Relaxed structures from a DFT study of W on an outer site of N in free-standing monolayer WSi2N4

They can include metastable forms and reference structures, such as a clean host or a free molecule. Learned potentials proposed many of the starting structures, and made any amorphous part.

A slab (N143Si72W37, charge -2, net moment 1 μB), relaxed in r2SCAN+rVV10:
252
Lattice="17.354 0 0 -8.677 15.029 0 0 0 23" pbc="T T F"
N 1.446 0.826 7.412
N 4.346 0.826 7.433
N 15.9 0.826 7.433
N -4.333 10.843 7.446
N 7.225 10.843 7.446
N 10.123 10.846 7.445
N -5.777 13.347 7.425
N -2.884 13.348 7.441
N 5.776 13.348 7.441
N 8.669 13.347 7.425
N 7.231 0.83 7.458
N 10.123 0.831 7.457
N 13.015 0.83 7.458
N 0.002 3.339 7.451
N 2.89 3.339 7.451
N 5.78 3.335 7.468
N 8.675 3.338 7.46
N 11.571 3.338 7.46
N 14.466 3.335 7.468
N -1.443 5.835 7.474
N 1.446 5.84 7.467
N 4.335 5.835 7.474
N 7.228 5.839 7.463
N 10.123 5.842 7.457
N 13.018 5.839 7.463
N -2.889 8.338 7.461
N 0.001 8.337 7.466
N 2.891 8.337 7.466
N 5.781 8.338 7.461
N 8.675 8.343 7.454
N 11.571 8.343 7.454
N -1.442 10.842 7.455
N 1.446 10.843 7.458
N 4.334 10.842 7.455
N 0.002 13.351 7.454
N 2.89 13.351 7.454
Si -0.001 1.659 7.93
Si 2.893 1.659 7.93
Si -7.231 14.182 7.925
Si -4.334 14.184 7.946
Si 7.226 14.184 7.946
Si 5.782 1.662 7.97
Si 8.675 1.666 7.965
Si 11.571 1.666 7.965
Si 14.464 1.662 7.97
Si -1.441 4.164 7.984
Si 1.446 4.169 7.973
Si 4.333 4.164 7.984
Si 7.226 4.169 7.972
Si 10.123 4.172 7.964
Si 13.02 4.169 7.972
Si -2.889 6.67 7.974
Si 0.002 6.669 7.982
Si 2.89 6.669 7.982
Si 5.781 6.67 7.974
Si 8.675 6.675 7.965
Si 11.571 6.675 7.965
Si -4.336 9.177 7.961
Si -1.444 9.175 7.968
Si 1.446 9.174 7.971
Si 4.336 9.175 7.968
Si 7.228 9.177 7.961
Si 10.123 9.18 7.959
Si -5.781 11.682 7.95
Si -2.889 11.681 7.958
Si 0.001 11.681 7.963
Si 2.891 11.681 7.963
Si 5.781 11.681 7.958
Si 8.673 11.682 7.95
Si -1.445 14.187 7.961
Si 1.446 14.188 7.962
Si 4.337 14.187 7.961
N -0.007 1.654 9.648
N 2.899 1.654 9.648
N -7.231 14.169 9.641
N 5.778 1.665 9.697
N 8.673 1.67 9.691
N 11.573 1.67 9.691
N 14.468 1.665 9.697
N -1.432 4.158 9.713
N 1.446 4.185 9.703
N 4.324 4.158 9.713
N 7.222 4.171 9.699
N 10.123 4.177 9.691
N 13.024 4.171 9.699
N -2.886 6.668 9.702
N 0.003 6.667 9.71
N 2.889 6.667 9.71
N 5.778 6.668 9.702
N 8.674 6.677 9.692
N 11.572 6.677 9.692
N -4.335 9.177 9.689
N -1.443 9.175 9.696
N 1.446 9.176 9.699
N 4.335 9.175 9.696
N 7.227 9.177 9.689
N 10.123 9.179 9.686
N -5.775 11.678 9.675
N -2.887 11.683 9.685
N 0.002 11.683 9.691
N 2.89 11.683 9.691
N 5.779 11.683 9.685
N 8.667 11.678 9.675
N -4.319 14.18 9.67
N -1.443 14.189 9.688
N 1.446 14.191 9.689
N 4.335 14.189 9.688
N 7.211 14.18 9.67
W 8.677 -0.001 10.94
W 11.569 -0.001 10.94
W 1.446 2.478 10.888
W 7.223 2.5 10.949
W 10.123 2.506 10.938
W 13.023 2.5 10.949
W 8.674 5.008 10.944
W 11.573 5.008 10.944
W -4.335 7.51 10.946
W 7.228 7.51 10.945
W 10.123 7.514 10.942
W -5.783 10.019 10.936
W -2.891 10.016 10.94
W 0.001 10.015 10.947
W 2.892 10.015 10.947
W 5.783 10.016 10.94
W 8.675 10.019 10.936
W -4.335 12.524 10.936
W -1.445 12.521 10.94
W 1.446 12.522 10.943
W 4.337 12.521 10.94
W 7.227 12.524 10.936
W 10.123 12.515 10.916
W -5.787 15.009 10.893
W -2.893 15.024 10.942
W 5.786 15.024 10.942
W 8.679 15.009 10.893
W -1.422 2.473 10.961
W 4.314 2.473 10.961
W -2.882 4.996 10.958
W 0.007 4.996 10.975
W 2.885 4.996 10.975
W 5.774 4.996 10.958
W -1.444 7.507 10.954
W 1.446 7.508 10.959
W 4.336 7.507 10.954
N 0.044 1.589 12.14
N 2.848 1.589 12.14
N -7.231 14.169 12.131
N 5.774 1.656 12.208
N 8.682 1.673 12.186
N 11.564 1.673 12.186
N 14.472 1.656 12.208
N -1.429 4.147 12.216
N 4.321 4.147 12.216
N 7.23 4.173 12.198
N 10.123 4.177 12.191
N 13.016 4.173 12.198
N -2.893 6.675 12.2
N 0 6.679 12.213
N 2.892 6.679 12.213
N 5.785 6.675 12.2
N 8.677 6.681 12.194
N 11.569 6.681 12.194
N -4.339 9.185 12.19
N -1.448 9.184 12.195
N 1.446 9.184 12.202
N 4.34 9.184 12.195
N 7.231 9.185 12.19
N 10.123 9.189 12.188
N -5.786 11.694 12.179
N -2.892 11.685 12.185
N 0 11.688 12.194
N 2.892 11.688 12.194
N 5.784 11.685 12.185
N 8.678 11.694 12.179
N -4.345 14.208 12.188
N -1.442 14.191 12.19
N 1.446 14.194 12.192
N 4.334 14.191 12.19
N 7.237 14.207 12.188
N 1.446 4.162 12.276
W 1.446 1.851 13.64
Si 8.685 1.674 13.919
Si 11.561 1.674 13.919
Si 7.228 4.176 13.933
Si 10.123 4.184 13.924
Si 13.018 4.176 13.933
Si -2.891 6.679 13.935
Si -0.015 6.699 13.947
Si 2.907 6.699 13.947
Si 5.783 6.679 13.935
Si 8.677 6.693 13.927
Si 11.569 6.693 13.927
Si -4.346 9.208 13.925
Si -1.456 9.199 13.929
Si 1.446 9.194 13.935
Si 4.348 9.199 13.929
Si 7.238 9.208 13.924
Si 10.123 9.217 13.922
Si -2.903 11.711 13.92
Si -0.004 11.697 13.928
Si 2.896 11.697 13.928
Si 5.795 11.711 13.92
Si -5.797 11.756 13.92
Si 8.689 11.756 13.92
Si -1.453 14.203 13.93
Si 1.446 14.199 13.927
Si 4.345 14.203 13.93
Si -4.357 14.265 13.947
Si 7.249 14.265 13.947
Si -7.231 14.417 13.91
Si 5.784 1.659 13.958
Si 14.462 1.659 13.958
Si -1.424 4.133 13.953
Si 4.316 4.133 13.953
Si 1.446 4.252 14.071
N 7.27 0.841 14.413
N 10.123 0.84 14.42
N 12.976 0.841 14.413
N 5.797 3.344 14.432
N 8.683 3.348 14.421
N 11.563 3.348 14.421
N 14.449 3.344 14.432
N -1.45 5.841 14.43
N 4.342 5.841 14.43
N 7.237 5.852 14.428
N 10.123 5.856 14.424
N 13.009 5.852 14.428
N -2.9 8.359 14.424
N -0.01 8.372 14.434
N 2.902 8.372 14.434
N 5.792 8.359 14.424
N 8.681 8.366 14.421
N 11.565 8.366 14.421
N -4.351 10.878 14.412
N -1.454 10.866 14.422
N 1.446 10.863 14.428
N 4.346 10.866 14.422
N 7.243 10.878 14.412
N 10.123 10.885 14.412
N -5.801 13.415 14.404
N -2.893 13.365 14.404
N 0.001 13.362 14.424
N 2.891 13.362 14.424
N 5.786 13.365 14.404
N 8.693 13.415 14.404
N 1.446 5.928 14.478
N 4.475 0.813 14.584
N 15.771 0.813 14.584
N 0.01 3.364 14.554
N 2.882 3.364 14.554
Si -0.219 1.658 15.588
Si 3.111 1.658 15.588

A slab (N143Si72W37, charge -2, net moment 3 μB), relaxed in r2SCAN+rVV10:
252
Lattice="17.354 0 0 -8.677 15.029 0 0 0 23" pbc="T T F"
N 4.33 0.837 7.345
N 7.224 0.835 7.319
N 10.123 0.834 7.308
N 13.021 0.835 7.319
N 15.916 0.837 7.345
N 0.003 3.332 7.346
N 2.889 3.332 7.346
N 5.78 3.338 7.32
N 8.675 3.339 7.303
N 11.571 3.339 7.302
N 14.466 3.338 7.319
N -1.444 5.84 7.32
N 1.446 5.836 7.331
N 4.336 5.839 7.321
N 7.228 5.845 7.303
N 10.123 5.845 7.298
N 13.017 5.845 7.303
N 0 8.346 7.318
N 2.892 8.346 7.319
N -2.891 8.351 7.309
N 5.784 8.35 7.31
N 8.676 8.352 7.304
N 11.57 8.353 7.304
N -4.342 10.86 7.32
N -1.449 10.856 7.318
N 1.446 10.854 7.318
N 4.341 10.856 7.318
N 7.234 10.86 7.321
N 10.123 10.86 7.321
N -5.79 13.366 7.346
N -2.9 13.364 7.33
N -0.003 13.36 7.317
N 2.895 13.36 7.317
N 5.792 13.364 7.33
N 8.682 13.366 7.346
N 1.446 0.835 7.364
Si 5.778 1.67 7.838
Si 8.675 1.669 7.815
Si 11.571 1.669 7.815
Si 14.467 1.67 7.838
Si -1.443 4.17 7.839
Si 4.335 4.17 7.84
Si 7.228 4.174 7.813
Si 10.123 4.174 7.806
Si 13.018 4.174 7.813
Si -2.89 6.679 7.816
Si 0.001 6.675 7.831
Si 2.891 6.675 7.831
Si 5.782 6.679 7.817
Si 8.676 6.681 7.807
Si 11.57 6.681 7.807
Si -4.339 9.187 7.817
Si -1.446 9.185 7.822
Si 1.446 9.183 7.826
Si 4.338 9.184 7.823
Si 7.231 9.187 7.817
Si 10.123 9.188 7.814
Si -5.788 11.695 7.84
Si -2.896 11.693 7.83
Si -0.002 11.69 7.825
Si 2.894 11.69 7.825
Si 5.788 11.693 7.831
Si 8.68 11.695 7.84
Si -1.451 14.196 7.83
Si 1.446 14.194 7.821
Si 4.343 14.196 7.829
Si 0.003 1.668 7.876
Si 2.889 1.668 7.877
Si 1.446 4.167 7.858
Si -7.231 14.199 7.877
Si -4.345 14.198 7.857
Si 7.237 14.198 7.856
N 8.677 1.668 9.541
N 11.569 1.668 9.541
N 7.23 4.176 9.539
N 10.123 4.175 9.533
N 13.015 4.176 9.538
N -2.89 6.681 9.543
N 5.782 6.681 9.543
N 8.676 6.681 9.534
N 11.569 6.681 9.534
N -4.337 9.186 9.543
N -1.445 9.185 9.549
N 4.337 9.185 9.55
N 7.229 9.187 9.543
N 10.123 9.186 9.54
N 1.446 14.193 9.548
N 0.007 1.666 9.603
N 2.885 1.666 9.604
N 5.776 1.671 9.563
N 14.469 1.671 9.563
N -1.443 4.168 9.564
N 1.446 4.163 9.582
N 4.334 4.167 9.565
N 0.001 6.677 9.557
N 2.891 6.677 9.557
N 1.446 9.183 9.553
N -5.79 11.697 9.565
N -2.894 11.692 9.557
N -0.001 11.69 9.553
N 2.893 11.69 9.553
N 5.786 11.692 9.557
N 8.682 11.697 9.565
N -7.231 14.204 9.604
N -4.348 14.2 9.581
N -1.449 14.194 9.556
N 4.341 14.194 9.556
N 7.24 14.2 9.581
W 5.785 0.002 10.817
W 8.677 0.001 10.8
W 11.569 0.001 10.8
W 14.462 0.002 10.816
W -1.441 2.502 10.837
W 4.333 2.501 10.838
W 7.233 2.508 10.794
W 10.123 2.507 10.788
W 13.013 2.508 10.794
W -0.001 5.008 10.818
W 2.893 5.008 10.818
W 5.787 5.01 10.797
W 8.678 5.011 10.786
W 11.568 5.011 10.785
W 14.458 5.01 10.795
W -4.34 7.514 10.789
W -1.447 7.514 10.801
W 1.446 7.513 10.809
W 4.339 7.514 10.802
W 7.232 7.514 10.79
W 10.123 7.514 10.787
W -2.893 10.019 10.801
W 0 10.019 10.804
W 2.892 10.019 10.804
W 5.785 10.019 10.802
W 8.678 10.017 10.797
W 11.568 10.017 10.797
W -7.231 12.533 10.839
W -4.34 12.524 10.818
W -1.447 12.525 10.808
W 1.446 12.525 10.803
W 4.339 12.525 10.808
W 7.232 12.524 10.818
W 0.005 0.005 10.869
W 2.887 0.005 10.869
W 1.445 2.496 10.87
N 8.684 1.676 12.042
N 11.562 1.676 12.042
N 7.24 4.18 12.041
N 10.123 4.178 12.035
N 13.006 4.18 12.04
N -2.9 6.683 12.044
N 5.792 6.683 12.044
N 8.679 6.679 12.037
N 11.567 6.679 12.036
N -4.34 9.177 12.044
N 7.232 9.177 12.044
N 10.123 9.175 12.042
N 0 1.669 12.142
N 2.89 1.667 12.141
N 5.809 1.679 12.053
N 14.437 1.679 12.052
N -1.465 4.19 12.055
N 1.446 4.19 12.076
N 4.356 4.189 12.057
N -0.004 6.685 12.059
N 2.896 6.685 12.059
N -1.447 9.184 12.052
N 1.446 9.186 12.056
N 4.339 9.184 12.052
N -5.781 11.666 12.056
N -2.889 11.683 12.059
N 0.002 11.689 12.055
N 2.891 11.689 12.055
N 5.781 11.683 12.059
N 8.673 11.667 12.057
N -7.231 14.202 12.14
N -4.323 14.185 12.075
N -1.439 14.195 12.058
N 1.446 14.196 12.051
N 4.331 14.195 12.058
N 7.216 14.185 12.074
Si 5.81 1.67 13.788
Si 8.686 1.672 13.776
Si 11.56 1.672 13.776
Si 14.436 1.67 13.788
Si -1.458 4.193 13.792
Si 1.446 4.174 13.82
Si 4.348 4.19 13.794
Si 7.235 4.177 13.776
Si 10.123 4.177 13.768
Si 13.011 4.178 13.775
Si -2.898 6.686 13.778
Si -0.002 6.68 13.796
Si 2.894 6.68 13.796
Si 5.789 6.685 13.778
Si 8.678 6.68 13.769
Si 11.567 6.68 13.769
Si -4.336 9.178 13.778
Si -1.445 9.184 13.787
Si 1.446 9.184 13.79
Si 4.338 9.184 13.787
Si 7.228 9.178 13.778
Si 10.123 9.181 13.777
Si -5.774 11.673 13.792
Si -2.891 11.686 13.796
Si 0.001 11.689 13.79
Si 2.892 11.689 13.79
Si 5.784 11.687 13.796
Si 8.668 11.675 13.793
Si -4.332 14.192 13.821
Si -1.443 14.195 13.795
Si 1.446 14.194 13.786
Si 4.336 14.195 13.795
Si 7.226 14.193 13.819
Si 0.029 1.646 13.984
Si 2.859 1.639 13.979
Si -7.227 14.246 13.966
N 4.437 0.819 14.281
N 7.265 0.837 14.283
N 10.123 0.835 14.278
N 12.981 0.837 14.283
N 15.807 0.819 14.281
N 5.805 3.35 14.277
N 8.684 3.344 14.271
N 11.562 3.344 14.27
N -0.035 3.427 14.289
N 2.925 3.42 14.292
N 14.441 3.35 14.276
N 7.238 5.849 14.272
N 10.123 5.845 14.268
N 13.008 5.849 14.271
N -1.464 5.871 14.284
N 1.446 5.87 14.294
N 4.356 5.869 14.284
N -2.893 8.35 14.279
N 5.785 8.35 14.279
N 8.677 8.342 14.272
N 11.569 8.342 14.272
N -0.001 8.356 14.287
N 2.893 8.356 14.288
N -4.325 10.827 14.284
N -1.44 10.849 14.287
N 4.333 10.849 14.287
N 7.218 10.828 14.284
N 10.124 10.834 14.279
N 1.446 10.854 14.288
N -5.729 13.291 14.287
N -2.867 13.344 14.295
N 5.76 13.344 14.294
N 8.625 13.294 14.29
N 0.008 13.356 14.287
N 2.885 13.356 14.287
W 1.438 0.856 15.702

A slab (N143Si72W37, charge -2, net moment 3 μB), relaxed in HSE06:
252
Lattice="17.3367 0 0 -8.6683 15.014 0 0 0 23" pbc="T T F"
N 7.217 0.835 7.324
N 10.113 0.833 7.313
N 13.009 0.835 7.324
N 5.774 3.334 7.324
N 8.666 3.335 7.307
N 11.559 3.335 7.307
N 14.452 3.334 7.324
N -1.442 5.833 7.324
N 1.444 5.83 7.335
N 4.331 5.833 7.325
N 7.221 5.838 7.307
N 10.113 5.839 7.303
N 13.005 5.838 7.307
N -2.889 8.342 7.313
N 0 8.338 7.322
N 2.889 8.338 7.322
N 5.778 8.342 7.313
N 8.668 8.344 7.308
N 11.558 8.344 7.307
N -4.338 10.849 7.325
N -1.448 10.846 7.322
N 1.444 10.844 7.322
N 4.337 10.846 7.322
N 7.227 10.849 7.325
N 10.113 10.849 7.324
N -0.003 13.347 7.322
N 2.892 13.347 7.322
N -2.898 13.351 7.335
N 5.787 13.351 7.335
N 1.444 0.834 7.37
N 4.325 0.836 7.351
N 15.9 0.836 7.351
N 0.003 3.328 7.351
N 2.886 3.328 7.351
N -5.785 13.353 7.351
N 8.674 13.353 7.351
Si 5.772 1.668 7.844
Si 8.666 1.667 7.821
Si 11.56 1.667 7.821
Si 14.453 1.668 7.844
Si -1.442 4.165 7.844
Si 4.33 4.165 7.845
Si 7.221 4.169 7.818
Si 10.113 4.17 7.811
Si 13.005 4.169 7.818
Si -2.888 6.672 7.821
Si 0.001 6.668 7.835
Si 2.888 6.668 7.835
Si 5.777 6.672 7.821
Si 8.667 6.674 7.812
Si 11.558 6.674 7.812
Si -4.335 9.178 7.821
Si -1.445 9.175 7.827
Si 1.444 9.174 7.83
Si 4.334 9.175 7.827
Si 7.224 9.178 7.821
Si 10.113 9.179 7.818
Si -5.782 11.683 7.845
Si -2.893 11.681 7.835
Si -0.002 11.679 7.83
Si 2.891 11.679 7.83
Si 5.782 11.681 7.835
Si 8.671 11.684 7.845
Si -1.45 14.182 7.835
Si 1.444 14.18 7.827
Si 4.339 14.182 7.835
Si 0.003 1.666 7.883
Si 2.885 1.666 7.883
Si 1.444 4.163 7.863
Si -7.224 14.185 7.883
Si -4.341 14.184 7.863
Si 7.23 14.184 7.863
N 8.668 1.666 9.546
N 11.558 1.666 9.546
N 7.223 4.171 9.543
N 10.113 4.17 9.537
N 13.002 4.171 9.543
N -2.888 6.674 9.546
N 5.777 6.674 9.546
N 8.668 6.673 9.537
N 11.558 6.673 9.537
N -4.333 9.177 9.546
N 7.222 9.177 9.546
N 10.113 9.176 9.543
N 0.008 1.664 9.61
N 2.881 1.664 9.61
N 5.77 1.669 9.569
N 14.456 1.669 9.569
N -1.441 4.163 9.569
N 1.445 4.159 9.587
N 4.33 4.163 9.569
N 0.001 6.67 9.561
N 2.888 6.67 9.561
N -1.444 9.176 9.553
N 1.444 9.175 9.557
N 4.333 9.176 9.553
N -5.784 11.685 9.569
N -2.892 11.68 9.561
N -0.001 11.678 9.557
N 2.89 11.678 9.557
N 5.781 11.68 9.561
N 8.673 11.685 9.569
N -7.224 14.19 9.61
N -4.345 14.186 9.587
N -1.448 14.18 9.561
N 1.444 14.179 9.553
N 4.337 14.18 9.561
N 7.234 14.186 9.587
W 5.778 0.002 10.814
W 8.668 0.001 10.796
W 11.557 0.001 10.796
W 14.447 0.002 10.814
W -1.439 2.499 10.835
W 4.328 2.499 10.835
W 7.225 2.505 10.791
W 10.113 2.504 10.785
W 13 2.505 10.791
W -0.002 5.004 10.814
W 2.891 5.004 10.814
W 5.782 5.005 10.791
W 8.669 5.006 10.781
W 11.556 5.006 10.781
W 14.444 5.005 10.791
W -4.336 7.507 10.785
W -1.446 7.507 10.797
W 1.444 7.506 10.803
W 4.335 7.507 10.797
W 7.225 7.507 10.785
W 10.113 7.506 10.781
W -2.89 10.009 10.797
W 0 10.009 10.799
W 2.889 10.009 10.799
W 5.779 10.009 10.797
W 8.669 10.007 10.792
W 11.556 10.007 10.792
W -7.224 12.519 10.835
W -4.336 12.511 10.814
W -1.446 12.512 10.803
W 1.444 12.512 10.799
W 4.335 12.512 10.803
W 7.225 12.512 10.814
W 0.006 0.004 10.867
W 2.883 0.004 10.867
W 1.444 2.495 10.867
N 5.802 1.677 12.043
N 8.675 1.674 12.03
N 11.551 1.674 12.03
N 14.423 1.677 12.043
N -1.464 4.187 12.043
N 4.353 4.187 12.043
N 7.233 4.176 12.028
N 10.113 4.174 12.023
N 12.993 4.176 12.028
N -2.898 6.676 12.03
N -0.004 6.679 12.046
N 2.893 6.679 12.046
N 5.787 6.676 12.03
N 8.671 6.672 12.023
N 11.555 6.672 12.023
N -4.336 9.167 12.03
N -1.446 9.175 12.039
N 1.445 9.177 12.042
N 4.335 9.175 12.039
N 7.225 9.167 12.03
N 10.113 9.165 12.028
N -5.775 11.653 12.043
N -2.886 11.671 12.046
N 0.001 11.677 12.042
N 2.888 11.677 12.042
N 5.775 11.671 12.046
N 8.664 11.653 12.043
N -1.438 14.181 12.046
N 1.445 14.182 12.039
N 4.327 14.181 12.045
N 0.002 1.667 12.13
N 2.887 1.667 12.13
N 1.444 4.189 12.063
N -7.224 14.183 12.13
N -4.319 14.171 12.063
N 7.208 14.171 12.063
Si 5.801 1.669 13.778
Si 8.676 1.67 13.764
Si 11.55 1.67 13.764
Si 14.425 1.669 13.778
Si -1.456 4.19 13.778
Si 1.445 4.173 13.809
Si 4.345 4.189 13.778
Si 7.228 4.173 13.762
Si 10.113 4.173 13.755
Si 12.998 4.173 13.762
Si -2.895 6.679 13.764
Si -0.002 6.675 13.782
Si 2.891 6.675 13.782
Si 5.784 6.679 13.764
Si 8.67 6.672 13.756
Si 11.556 6.672 13.755
Si -4.332 9.168 13.764
Si -1.445 9.176 13.773
Si 1.445 9.176 13.776
Si 4.334 9.176 13.773
Si 7.221 9.168 13.764
Si 10.113 9.171 13.763
Si -5.768 11.659 13.778
Si -2.889 11.676 13.782
Si 0 11.678 13.776
Si 2.889 11.678 13.776
Si 5.778 11.676 13.782
Si 8.657 11.659 13.778
Si -4.333 14.179 13.809
Si -1.443 14.181 13.782
Si 1.445 14.18 13.773
Si 4.332 14.181 13.782
Si 7.222 14.179 13.809
Si 0.037 1.647 13.968
Si 2.852 1.647 13.967
Si -7.224 14.223 13.967
N 4.427 0.821 14.275
N 7.256 0.837 14.27
N 10.113 0.835 14.265
N 12.97 0.837 14.27
N 15.799 0.821 14.275
N 5.798 3.348 14.264
N 8.675 3.341 14.258
N 11.55 3.341 14.258
N 14.427 3.348 14.264
N -0.035 3.423 14.275
N 2.924 3.423 14.275
N 7.231 5.843 14.258
N 10.113 5.839 14.255
N 12.995 5.843 14.258
N -1.463 5.866 14.27
N 1.445 5.866 14.282
N 4.352 5.866 14.27
N -2.89 8.341 14.265
N -0.001 8.349 14.274
N 2.89 8.349 14.274
N 5.779 8.341 14.265
N 8.668 8.333 14.258
N 11.557 8.333 14.258
N -4.32 10.815 14.271
N -1.439 10.839 14.274
N 1.445 10.844 14.274
N 4.328 10.839 14.274
N 7.209 10.815 14.271
N 10.113 10.821 14.264
N -5.722 13.273 14.275
N -2.866 13.332 14.282
N 0.007 13.343 14.274
N 2.882 13.343 14.274
N 5.755 13.332 14.282
N 8.611 13.273 14.275
W 1.444 0.835 15.697

A slab (N143Si72W37, charge -2, net moment 1 μB), relaxed in HSE06:
252
Lattice="17.3367 0 0 -8.6683 15.014 0 0 0 23" pbc="T T F"
N 10.112 0.833 7.349
N 8.665 3.334 7.343
N 11.558 3.334 7.341
N 7.22 5.837 7.343
N 10.111 5.838 7.337
N 13.004 5.838 7.339
N -2.888 8.342 7.344
N 5.778 8.341 7.349
N 8.666 8.343 7.342
N 11.557 8.343 7.34
N 1.444 0.834 7.405
N 4.325 0.835 7.386
N 7.216 0.835 7.36
N 13.009 0.835 7.36
N 15.901 0.836 7.387
N 0.003 3.328 7.384
N 2.886 3.328 7.386
N 5.773 3.333 7.36
N 14.451 3.333 7.358
N -1.442 5.833 7.356
N 1.445 5.83 7.368
N 4.331 5.832 7.36
N 0.002 8.339 7.355
N 2.89 8.338 7.357
N -4.337 10.849 7.356
N -1.446 10.846 7.355
N 1.446 10.844 7.357
N 4.338 10.846 7.359
N 7.227 10.849 7.361
N 10.112 10.849 7.358
N -0.002 13.348 7.357
N 2.894 13.348 7.358
N -5.785 13.353 7.385
N -2.897 13.351 7.369
N 5.788 13.351 7.373
N 8.674 13.353 7.387
Si 10.111 4.169 7.846
Si 8.666 6.673 7.846
Si 11.558 6.673 7.844
Si 0.003 1.666 7.918
Si 2.885 1.666 7.918
Si 5.772 1.668 7.88
Si 8.665 1.667 7.857
Si 11.56 1.667 7.856
Si 14.454 1.668 7.88
Si -1.442 4.166 7.876
Si 1.444 4.163 7.896
Si 4.33 4.165 7.88
Si 7.219 4.168 7.854
Si 13.004 4.169 7.851
Si -2.888 6.672 7.852
Si 0.001 6.668 7.867
Si 2.888 6.668 7.87
Si 5.776 6.671 7.857
Si -4.334 9.178 7.852
Si -1.444 9.176 7.859
Si 1.446 9.174 7.864
Si 4.335 9.176 7.862
Si 7.223 9.178 7.857
Si 10.112 9.178 7.851
Si -5.782 11.683 7.877
Si -2.893 11.681 7.868
Si -0.001 11.679 7.864
Si 2.892 11.679 7.866
Si 5.784 11.682 7.872
Si 8.671 11.683 7.88
Si -7.224 14.184 7.918
Si -4.341 14.183 7.896
Si -1.449 14.181 7.87
Si 1.445 14.18 7.862
Si 4.34 14.182 7.872
Si 7.231 14.184 7.9
N 0.008 1.665 9.645
N 2.88 1.663 9.644
N 5.769 1.668 9.605
N 8.667 1.666 9.582
N 11.558 1.666 9.582
N 14.457 1.669 9.605
N -1.442 4.164 9.6
N 1.444 4.16 9.62
N 4.329 4.162 9.605
N 7.221 4.169 9.58
N 10.11 4.169 9.572
N 13 4.169 9.576
N -2.889 6.675 9.577
N 0.001 6.672 9.593
N 2.888 6.671 9.595
N 5.776 6.673 9.583
N 8.665 6.672 9.572
N 11.555 6.672 9.569
N -4.332 9.175 9.577
N -1.443 9.176 9.585
N 1.446 9.175 9.591
N 4.334 9.177 9.589
N 7.222 9.177 9.582
N 10.111 9.174 9.576
N -5.784 11.683 9.601
N -2.89 11.68 9.593
N 0.001 11.678 9.591
N 2.892 11.679 9.592
N 5.783 11.682 9.598
N 8.673 11.686 9.605
N -7.223 14.189 9.645
N -4.343 14.185 9.62
N -1.447 14.18 9.595
N 1.446 14.179 9.589
N 4.34 14.181 9.598
N 7.237 14.188 9.625
W 5.778 0.001 10.848
W 8.669 0 10.832
W 11.559 0.001 10.833
W 7.224 2.503 10.828
W 10.112 2.503 10.82
W 13 2.505 10.826
W -0.003 5.005 10.845
W 2.89 5.004 10.848
W 5.78 5.004 10.829
W 8.667 5.004 10.817
W 11.554 5.005 10.814
W 14.441 5.007 10.821
W -1.446 7.507 10.828
W 1.444 7.507 10.837
W 4.335 7.508 10.832
W 7.223 7.506 10.82
W 10.111 7.504 10.814
W 12.999 7.505 10.815
W -2.89 10.008 10.829
W 0 10.009 10.833
W 2.891 10.01 10.834
W 5.78 10.01 10.833
W 8.669 10.006 10.827
W 11.556 10.003 10.821
W -4.335 12.509 10.846
W -1.445 12.511 10.837
W 1.446 12.512 10.834
W 4.337 12.514 10.84
W 0.009 0.006 10.905
W 2.884 0.001 10.899
W 14.451 0.003 10.852
W -1.439 2.502 10.87
W 1.442 2.497 10.9
W 4.327 2.498 10.871
W -7.222 12.517 10.87
W 7.228 12.513 10.852
N 5.799 1.674 12.081
N 8.673 1.672 12.066
N 11.551 1.674 12.066
N 14.426 1.679 12.08
N -1.47 4.193 12.07
N 1.445 4.191 12.096
N 4.349 4.184 12.081
N 7.23 4.174 12.065
N 10.111 4.173 12.058
N 12.991 4.177 12.06
N -2.9 6.677 12.061
N -0.005 6.68 12.078
N 2.893 6.68 12.08
N 5.785 6.675 12.066
N 8.669 6.67 12.058
N 11.553 6.67 12.055
N -4.336 9.164 12.061
N -1.446 9.174 12.071
N 1.445 9.178 12.076
N 4.336 9.176 12.074
N 7.225 9.167 12.066
N 10.113 9.162 12.061
N -5.773 11.645 12.071
N -2.886 11.67 12.079
N 0.002 11.677 12.076
N 2.89 11.678 12.078
N 5.778 11.673 12.082
N 8.667 11.654 12.08
N -4.316 14.17 12.097
N -1.436 14.179 12.08
N 1.446 14.181 12.074
N 4.33 14.182 12.082
N 7.215 14.175 12.103
N 0 1.675 12.165
N 2.883 1.664 12.159
N -7.217 14.179 12.163
Si 5.792 1.665 13.817
Si 8.673 1.668 13.8
Si 11.55 1.67 13.799
Si 14.427 1.674 13.817
Si -1.467 4.208 13.803
Si 1.439 4.179 13.842
Si 4.336 4.182 13.817
Si 7.223 4.17 13.799
Si 10.11 4.171 13.79
Si 12.994 4.176 13.794
Si -2.899 6.684 13.794
Si -0.003 6.677 13.815
Si 2.891 6.678 13.816
Si 5.781 6.676 13.8
Si 8.667 6.67 13.79
Si 11.553 6.67 13.787
Si -4.33 9.162 13.794
Si -1.443 9.176 13.805
Si 1.446 9.178 13.81
Si 4.336 9.179 13.808
Si 7.222 9.168 13.8
Si 10.113 9.166 13.795
Si -5.759 11.641 13.804
Si -2.887 11.673 13.816
Si 0.003 11.678 13.81
Si 2.893 11.68 13.812
Si 5.785 11.681 13.82
Si 8.665 11.659 13.817
Si -4.33 14.171 13.845
Si -1.44 14.179 13.817
Si 1.449 14.18 13.808
Si 4.34 14.184 13.819
Si 7.242 14.19 13.849
Si 2.834 1.63 13.978
Si 0.033 1.685 14.011
Si -7.189 14.209 14.003
N 4.412 0.819 14.315
N 7.251 0.834 14.306
N 10.112 0.835 14.301
N 12.972 0.84 14.307
N 15.802 0.833 14.32
N 5.793 3.345 14.302
N 8.672 3.339 14.294
N 11.548 3.342 14.293
N 2.913 3.407 14.314
N 14.424 3.356 14.296
N -0.048 3.459 14.298
N 7.228 5.841 14.294
N 10.111 5.838 14.289
N 12.993 5.845 14.29
N -1.469 5.878 14.303
N 1.446 5.872 14.316
N 4.348 5.861 14.306
N -2.889 8.342 14.298
N 5.779 8.34 14.301
N 8.668 8.33 14.293
N 11.558 8.33 14.29
N 0 8.351 14.307
N 2.893 8.351 14.308
N -4.312 10.804 14.303
N -1.436 10.839 14.307
N 1.448 10.845 14.309
N 4.333 10.842 14.309
N 7.214 10.815 14.307
N 10.118 10.814 14.297
N -5.699 13.244 14.299
N -2.86 13.33 14.317
N 0.011 13.343 14.308
N 2.888 13.345 14.309
N 5.768 13.339 14.318
N 8.627 13.273 14.32
W 1.387 0.806 15.663
